Relaxed structures: PdSn2 with In on 8 of 16 Sn sites

The cell and atoms relaxed within their starting symmetry. The learned potential PET-MAD chose the sites of any additives.

The crystal (In8Pd8Sn8), relaxed in r2SCAN:
24
Lattice="6.4223 -0.0037 0.0031 -0.0037 6.422 -0.0052 -3.2035 -3.2188 12.3586" pbc="T T T"
Sn 4.249 1.033 0.001
Sn 2.171 5.381 -0.004
Sn 1.015 2.193 0.053
Pd -0.002 -0.007 1.446
Pd 3.216 3.212 1.449
In 1.611 1.585 3.103
In 4.819 1.61 3.089
In 1.605 4.808 3.085
Sn 4.82 4.809 3.077
Pd 3.221 -0.009 4.733
Pd 0 3.212 4.726
Sn 1.045 -1.042 6.182
Sn -1.03 1.034 6.177
Sn 2.179 2.168 6.186
In 4.236 4.226 6.167
Pd 3.219 -0.008 7.628
Pd 0.006 3.204 7.62
Sn -1.598 -1.611 9.253
In 1.621 -1.611 9.272
In -1.606 1.602 9.267
In 1.595 1.599 9.281
Pd -0.023 -0.033 10.913
Pd 3.241 3.229 10.908
In 2.176 1.029 12.307
